Relaxed crystal structures

Pb2Ti3O8 (Cm), relaxed in r2SCAN:
{"group": "Cm", "cell": {"a": 4.001, "b": 20.099, "c": 3.946, "beta": 89.41}, "sites": [["Pb", "4b", 0.525, 0.0989, 0.535], ["Ti", "2a", -0.0139, 0, 0.0265], ["Ti", "4b", -0.0233, 0.1947, 0.049], ["O", "2a", 0.4329, 0, 1.0044], ["O", "2a", 0.9223, 0, 0.5046], ["O", "4b", 0.9233, 0.0978, 0.9996], ["O", "4b", 0.4534, 0.2063, 1.0086], ["O", "4b", 0.951, 0.1872, 0.4983]]}
